Relaxed crystal structures

TiPtSi (Pnma), relaxed in BEEF-vdW:
{"group": "Pnma", "cell": {"a": 6.37, "b": 3.814, "c": 7.423}, "sites": [["Ti", "4c", 0.028, 0.25, 0.1748], ["Pt", "4c", 0.1492, 0.25, 0.5654], ["Si", "4c", 0.2559, 0.25, 0.8759]]}
